Relaxed surfaces of IrPd7S8 (P-4)

Miller indices refer to the conventional cell with roughly a = 6.5 Å, c = 6.6 Å. A slab's termination, or an adsorbate's site, needn't be the most stable one. Unless it was free, the lattice is the bulk crystal's, which may come from another functional.

A (100) slab with H added as an adsorbate (1 H, 4 Ir, 28 Pd and 32 S atoms), relaxed in r2SCAN with the first 33 atoms held:
65
Lattice="9.2337 0 0 -0.0937 9.2332 0 0 0 27.312" pbc="T T F"
Pd 1.491 8.436 6.726
S 1.369 6.174 7.031
Pd 8.194 1.452 7.139
S 5.89 1.885 7.094
Pd 3.712 5.909 7.141
S 8.475 8.34 7.127
S 4.273 3.562 7.165
Pd 8.201 5.937 7.395
Pd 3.617 1.296 7.505
S 1.325 1.471 7.885
S 8.372 3.702 7.907
S 5.964 6.07 7.94
S 3.702 8.239 7.86
Pd 1.156 3.523 9.066
Pd 5.743 8.108 9.073
Pd 6.756 2.564 9.222
Ir 4.822 4.494 9.186
Pd 2.13 7.058 9.21
Ir 0.01 9.178 9.189
S 5.579 0.832 10.35
S 3.134 3.33 10.316
S 7.673 7.952 10.347
S 0.914 5.425 10.375
Pd 3.304 1.047 10.8
Pd 7.878 5.671 10.854
S 0.972 0.827 11.15
S 7.707 3.346 11.234
S 5.55 5.451 11.198
S 3.039 7.953 11.189
Pd 6.886 0 12.145
Pd 2.248 4.595 12.145
Pd 5.724 3.485 12.437
Pd 1.05 8.091 12.375
Pd 0 2.339 12.671
Pd 4.543 6.955 12.681
S 5.823 1.464 13.53
S 1.217 6.115 13.597
S 3.75 3.64 13.673
S 8.321 8.276 13.654
Pd 3.533 1.285 13.989
Pd 8.123 5.931 13.954
S 8.346 3.66 14.437
S 1.263 1.464 14.492
S 5.843 6.099 14.492
S 3.715 8.253 14.479
Pd 6.662 2.356 15.467
Pd 2.024 7.051 15.616
Ir 4.686 4.464 15.655
Ir 0.017 9.096 15.691
Pd 1.056 3.423 15.751
Pd 5.685 8.041 15.781
S 7.74 7.739 16.827
S 5.608 0.857 16.892
S 3.135 3.241 16.906
S 0.943 5.428 16.951
Pd 3.346 0.952 17.331
Pd 8.578 1.908 17.326
Pd 7.958 5.552 17.598
S 1.066 0.448 17.681
S 5.569 5.162 17.711
Pd 3.188 5.536 17.724
S 2.74 7.864 17.716
Pd 5.848 2.923 18.026
H 7.589 8.349 18.028
S 7.92 3.515 18.788

A (100) slab with H added as an adsorbate (1 H, 4 Ir, 28 Pd and 32 S atoms), relaxed in r2SCAN with the first 33 atoms held:
65
Lattice="9.2337 0 0 -0.0937 9.2332 0 0 0 27.312" pbc="T T F"
Pd 1.491 8.436 6.726
S 1.369 6.174 7.031
Pd 8.194 1.452 7.139
S 5.89 1.885 7.094
Pd 3.712 5.909 7.141
S 8.475 8.34 7.127
S 4.273 3.562 7.165
Pd 8.201 5.937 7.395
Pd 3.617 1.296 7.505
S 1.325 1.471 7.885
S 8.372 3.702 7.907
S 5.964 6.07 7.94
S 3.702 8.239 7.86
Pd 1.156 3.523 9.066
Pd 5.743 8.108 9.073
Pd 6.756 2.564 9.222
Ir 4.822 4.494 9.186
Pd 2.13 7.058 9.21
Ir 0.01 9.178 9.189
S 5.579 0.832 10.35
S 3.134 3.33 10.316
S 7.673 7.952 10.347
S 0.914 5.425 10.375
Pd 3.304 1.047 10.8
Pd 7.878 5.671 10.854
S 0.972 0.827 11.15
S 7.707 3.346 11.234
S 5.55 5.451 11.198
S 3.039 7.953 11.189
Pd 6.886 0 12.145
Pd 2.248 4.595 12.145
Pd 5.724 3.485 12.437
Pd 1.05 8.091 12.375
Pd 0.004 2.327 12.666
Pd 4.556 6.98 12.658
S 5.882 1.495 13.624
S 3.755 3.624 13.648
S 1.204 6.112 13.579
S 8.318 8.256 13.625
Pd 3.552 1.305 14.029
Pd 8.122 5.92 13.96
S 8.386 3.646 14.427
S 1.262 1.46 14.515
S 5.847 6.116 14.454
S 3.692 8.268 14.465
H 3.414 5.636 15.387
Pd 6.82 2.362 15.587
Ir 4.552 4.572 15.612
Pd 1.964 7.07 15.603
Ir 0.003 9.004 15.643
Pd 5.654 8.037 15.737
Pd 1.026 3.431 15.771
S 0.795 5.452 16.938
S 7.68 7.832 16.887
S 5.595 0.839 16.964
S 3.065 3.321 16.984
Pd 3.296 1.011 17.3
Pd 7.798 5.602 17.451
S 1.044 0.31 17.666
S 7.635 3.179 17.731
S 5.372 5.333 17.733
S 2.609 7.977 17.731
Pd 7.901 0.808 17.751
Pd 2.973 5.657 17.843
Pd 5.372 3.045 18

A (100) slab with H added as an adsorbate (1 H, 4 Ir, 28 Pd and 32 S atoms), relaxed in r2SCAN with the first 33 atoms held:
65
Lattice="9.2337 0 0 -0.0937 9.2332 0 0 0 27.312" pbc="T T F"
Pd 1.491 8.436 6.726
S 1.369 6.174 7.031
Pd 8.194 1.452 7.139
S 5.89 1.885 7.094
Pd 3.712 5.909 7.141
S 8.475 8.34 7.127
S 4.273 3.562 7.165
Pd 8.201 5.937 7.395
Pd 3.617 1.296 7.505
S 1.325 1.471 7.885
S 8.372 3.702 7.907
S 5.964 6.07 7.94
S 3.702 8.239 7.86
Pd 1.156 3.523 9.066
Pd 5.743 8.108 9.073
Pd 6.756 2.564 9.222
Ir 4.822 4.494 9.186
Pd 2.13 7.058 9.21
Ir 0.01 9.178 9.189
S 5.579 0.832 10.35
S 3.134 3.33 10.316
S 7.673 7.952 10.347
S 0.914 5.425 10.375
Pd 3.304 1.047 10.8
Pd 7.878 5.671 10.854
S 0.972 0.827 11.15
S 7.707 3.346 11.234
S 5.55 5.451 11.198
S 3.039 7.953 11.189
Pd 6.886 0 12.145
Pd 2.248 4.595 12.145
Pd 5.724 3.485 12.437
Pd 1.05 8.091 12.375
Pd 0.025 2.334 12.659
Pd 4.561 6.994 12.654
S 5.916 1.494 13.64
S 1.214 6.113 13.59
S 8.321 8.252 13.624
S 3.749 3.667 13.66
Pd 3.578 1.322 14.047
Pd 8.123 5.915 13.973
S 8.434 3.636 14.434
S 5.834 6.158 14.448
S 1.289 1.458 14.508
S 3.712 8.278 14.473
H 5.728 3.628 15.436
Pd 6.95 2.264 15.619
Ir 4.538 4.655 15.611
Pd 1.999 7.067 15.601
Ir 0.026 9.004 15.634
Pd 1.078 3.432 15.764
Pd 5.669 8.045 15.757
S 0.844 5.451 16.924
S 7.714 7.814 16.888
S 5.656 0.811 17.048
S 3.105 3.342 17.003
Pd 3.339 1.017 17.314
Pd 7.846 5.585 17.449
S 1.081 0.307 17.649
S 5.408 5.347 17.717
S 2.646 7.98 17.716
Pd 7.958 0.748 17.828
S 7.692 3.141 17.793
Pd 3.004 5.661 17.841
Pd 5.401 3.053 17.994

A (100) slab with S added as an adsorbate (4 Ir, 28 Pd and 33 S atoms), relaxed in r2SCAN with the first 33 atoms held:
65
Lattice="9.2337 0 0 -0.0937 9.2332 0 0 0 27.312" pbc="T T F"
Pd 1.491 8.436 6.726
S 1.369 6.174 7.031
Pd 8.194 1.452 7.139
S 5.89 1.885 7.094
Pd 3.712 5.909 7.141
S 8.475 8.34 7.127
S 4.273 3.562 7.165
Pd 8.201 5.937 7.395
Pd 3.617 1.296 7.505
S 1.325 1.471 7.885
S 8.372 3.702 7.907
S 5.964 6.07 7.94
S 3.702 8.239 7.86
Pd 1.156 3.523 9.066
Pd 5.743 8.108 9.073
Pd 6.756 2.564 9.222
Ir 4.822 4.494 9.186
Pd 2.13 7.058 9.21
Ir 0.01 9.178 9.189
S 5.579 0.832 10.35
S 3.134 3.33 10.316
S 7.673 7.952 10.347
S 0.914 5.425 10.375
Pd 3.304 1.047 10.8
Pd 7.878 5.671 10.854
S 0.972 0.827 11.15
S 7.707 3.346 11.234
S 5.55 5.451 11.198
S 3.039 7.953 11.189
Pd 6.886 0 12.145
Pd 2.248 4.595 12.145
Pd 5.724 3.485 12.437
Pd 1.05 8.091 12.375
Pd 4.55 6.969 12.647
Pd -0.016 2.319 12.669
S 5.864 1.502 13.613
S 1.235 6.109 13.613
S 8.328 8.251 13.628
S 3.76 3.645 13.657
Pd 8.137 5.916 13.95
Pd 3.542 1.302 14.01
S 8.354 3.649 14.433
S 5.853 6.106 14.414
S 1.257 1.445 14.496
S 3.694 8.248 14.454
Pd 6.695 2.466 15.586
Ir 4.594 4.591 15.611
Pd 1.038 3.425 15.719
Pd 2.076 6.985 15.654
Pd 5.672 8.024 15.689
Ir 0.039 8.978 15.654
S 5.543 0.816 16.849
S 3.081 3.319 16.778
S 7.704 7.806 16.858
S 0.836 5.403 16.983
Pd 3.303 1.084 17.316
Pd 7.747 5.532 17.435
S 5.408 5.652 17.548
Pd 7.845 0.845 17.596
S 1.129 0.236 17.663
S 7.612 3.179 17.734
S 2.607 8.041 17.709
Pd 2.638 4.837 18.39
Pd 5.574 2.447 18.488
S 4.8 4.506 19.234

A (100) slab with S added as an adsorbate (4 Ir, 28 Pd and 33 S atoms), relaxed in r2SCAN with the first 33 atoms held:
65
Lattice="9.2337 0 0 -0.0937 9.2332 0 0 0 27.312" pbc="T T F"
Pd 1.491 8.436 6.726
S 1.369 6.174 7.031
Pd 8.194 1.452 7.139
S 5.89 1.885 7.094
Pd 3.712 5.909 7.141
S 8.475 8.34 7.127
S 4.273 3.562 7.165
Pd 8.201 5.937 7.395
Pd 3.617 1.296 7.505
S 1.325 1.471 7.885
S 8.372 3.702 7.907
S 5.964 6.07 7.94
S 3.702 8.239 7.86
Pd 1.156 3.523 9.066
Pd 5.743 8.108 9.073
Pd 6.756 2.564 9.222
Ir 4.822 4.494 9.186
Pd 2.13 7.058 9.21
Ir 0.01 9.178 9.189
S 5.579 0.832 10.35
S 3.134 3.33 10.316
S 7.673 7.952 10.347
S 0.914 5.425 10.375
Pd 3.304 1.047 10.8
Pd 7.878 5.671 10.854
S 0.972 0.827 11.15
S 7.707 3.346 11.234
S 5.55 5.451 11.198
S 3.039 7.953 11.189
Pd 6.886 0 12.145
Pd 2.248 4.595 12.145
Pd 5.724 3.485 12.437
Pd 1.05 8.091 12.375
Pd -0.001 2.334 12.674
Pd 4.546 6.952 12.676
S 5.829 1.465 13.528
S 1.207 6.117 13.576
S 3.76 3.647 13.692
S 8.313 8.288 13.676
Pd 3.531 1.297 13.988
Pd 8.127 5.934 13.967
S 8.346 3.653 14.43
S 3.715 8.262 14.449
S 1.251 1.462 14.508
S 5.859 6.101 14.5
Pd 6.719 2.3 15.477
Pd 1.985 7.123 15.564
Pd 1.095 3.487 15.672
Ir 4.726 4.465 15.691
Pd 5.683 8.023 15.782
Ir -0.068 9.108 15.758
S 5.51 0.866 16.803
S 3.123 3.305 16.933
S 0.928 5.523 16.884
S 7.659 7.856 16.965
Pd 3.269 0.987 17.22
Pd 8.779 2.192 17.357
S 2.677 7.973 17.647
S 1.053 0.346 17.742
S 5.586 5.218 17.725
Pd 3.153 5.636 17.693
Pd 7.99 5.702 17.695
Pd 5.609 2.928 17.924
S 8.676 3.885 19.003
S 7.34 2.35 19.233

A (100) slab (4 Ir, 28 Pd and 32 S atoms), relaxed in r2SCAN with the first 33 atoms held:
64
Lattice="9.2337 0 0 -0.0937 9.2332 0 0 0 27.312" pbc="T T F"
Pd 1.491 8.436 6.726
S 1.369 6.174 7.031
Pd 8.194 1.452 7.139
S 5.89 1.885 7.094
Pd 3.712 5.909 7.141
S 8.475 8.34 7.127
S 4.273 3.562 7.165
Pd 8.201 5.937 7.395
Pd 3.617 1.296 7.505
S 1.325 1.471 7.885
S 8.372 3.702 7.907
S 5.964 6.07 7.94
S 3.702 8.239 7.86
Pd 1.156 3.523 9.066
Pd 5.743 8.108 9.073
Pd 6.756 2.564 9.222
Ir 4.822 4.494 9.186
Pd 2.13 7.058 9.21
Ir 0.01 9.178 9.189
S 5.579 0.832 10.35
S 3.134 3.33 10.316
S 7.673 7.952 10.347
S 0.914 5.425 10.375
Pd 3.304 1.047 10.8
Pd 7.878 5.671 10.854
S 0.972 0.827 11.15
S 7.707 3.346 11.234
S 5.55 5.451 11.198
S 3.039 7.953 11.189
Pd 6.886 0 12.145
Pd 2.248 4.595 12.145
Pd 5.724 3.485 12.437
Pd 1.05 8.091 12.375
Pd -0.001 2.336 12.67
Pd 4.551 6.964 12.687
S 5.823 1.464 13.532
S 1.215 6.111 13.587
S 3.746 3.645 13.668
S 8.317 8.263 13.65
Pd 3.53 1.294 13.992
Pd 8.125 5.923 13.952
S 8.338 3.654 14.428
S 1.258 1.454 14.49
S 5.853 6.115 14.499
S 3.726 8.261 14.484
Pd 6.651 2.367 15.465
Ir 4.658 4.484 15.645
Pd 2.018 7.057 15.595
Ir 0.006 9.037 15.704
Pd 1.035 3.42 15.751
Pd 5.728 8.046 15.8
S 5.634 0.875 16.899
S 3.119 3.256 16.904
S 0.897 5.458 16.916
S 7.727 7.817 16.934
Pd 3.369 0.967 17.284
Pd 8.595 1.871 17.311
Pd 7.94 5.633 17.594
S 1.112 0.399 17.653
S 5.539 5.209 17.683
Pd 3.14 5.561 17.706
S 2.731 7.903 17.692
Pd 5.832 2.967 18.008
S 7.917 3.531 18.719

A (100) slab (4 Ir, 28 Pd and 32 S atoms), relaxed in r2SCAN with the first 33 atoms held:
64
Lattice="9.2337 0 0 -0.0937 9.2332 0 0 0 27.312" pbc="T T F"
Pd 1.491 8.436 6.726
S 1.369 6.174 7.031
Pd 8.194 1.452 7.139
S 5.89 1.885 7.094
Pd 3.712 5.909 7.141
S 8.475 8.34 7.127
S 4.273 3.562 7.165
Pd 8.201 5.937 7.395
Pd 3.617 1.296 7.505
S 1.325 1.471 7.885
S 8.372 3.702 7.907
S 5.964 6.07 7.94
S 3.702 8.239 7.86
Pd 1.156 3.523 9.066
Pd 5.743 8.108 9.073
Pd 6.756 2.564 9.222
Ir 4.822 4.494 9.186
Pd 2.13 7.058 9.21
Ir 0.01 9.178 9.189
S 5.579 0.832 10.35
S 3.134 3.33 10.316
S 7.673 7.952 10.347
S 0.914 5.425 10.375
Pd 3.304 1.047 10.8
Pd 7.878 5.671 10.854
S 0.972 0.827 11.15
S 7.707 3.346 11.234
S 5.55 5.451 11.198
S 3.039 7.953 11.189
Pd 6.886 0 12.145
Pd 2.248 4.595 12.145
Pd 5.724 3.485 12.437
Pd 1.05 8.091 12.375
Pd -0.003 2.322 12.666
Pd 4.545 6.964 12.667
S 5.881 1.496 13.623
S 1.208 6.109 13.579
S 8.315 8.244 13.615
S 3.753 3.635 13.661
Pd 3.555 1.301 14.009
Pd 8.118 5.915 13.96
S 8.387 3.647 14.436
S 1.271 1.449 14.495
S 5.834 6.095 14.464
S 3.698 8.262 14.462
Pd 6.766 2.414 15.601
Ir 4.624 4.512 15.622
Pd 1.979 7.068 15.591
Ir 0.03 8.983 15.626
Pd 1.057 3.425 15.745
Pd 5.657 8.024 15.737
S 3.108 3.275 16.925
S 0.858 5.44 16.908
S 7.698 7.824 16.871
S 5.599 0.831 16.95
Pd 3.309 0.987 17.306
Pd 7.855 5.591 17.42
S 1.05 0.309 17.646
Pd 7.928 0.84 17.673
S 5.455 5.29 17.681
Pd 3.108 5.646 17.672
S 2.649 7.944 17.721
S 7.641 3.184 17.771
Pd 5.381 3.041 18.09
